Relaxed surfaces of ZrSnTe3 (R-3)

Miller indices refer to the conventional cell with roughly a = 7.2 Å, c = 23.1 Å. A slab's termination, or an adsorbate's site, needn't be the most stable one. Unless it was free, the lattice is the bulk crystal's, which may come from another functional.

A (0001) slab (4 Sn, 12 Te and 4 Zr atoms), relaxed in r2SCAN:
20
Lattice="7.4602 0 0 -3.7301 6.4607 0 0 0 28.3741" pbc="T T F"
Sn 0 0 7.811
Te 2.685 0.051 8.976
Te 6.074 2.3 8.976
Te 2.432 4.11 8.976
Zr 0 4.307 10.517
Zr 3.73 2.154 10.761
Te 1.316 2.383 12.32
Te -2.325 4.129 12.32
Te 1.008 6.409 12.32
Sn 0 0 13.757
Sn 0 4.307 14.618
Te 2.325 0.178 16.054
Te 6.144 1.924 16.054
Te 2.722 4.359 16.054
Zr 3.73 2.154 17.613
Zr 0 0 17.857
Te 5.029 0.197 19.398
Te 1.386 2.007 19.398
Te 4.775 4.256 19.398
Sn 0 4.307 20.564
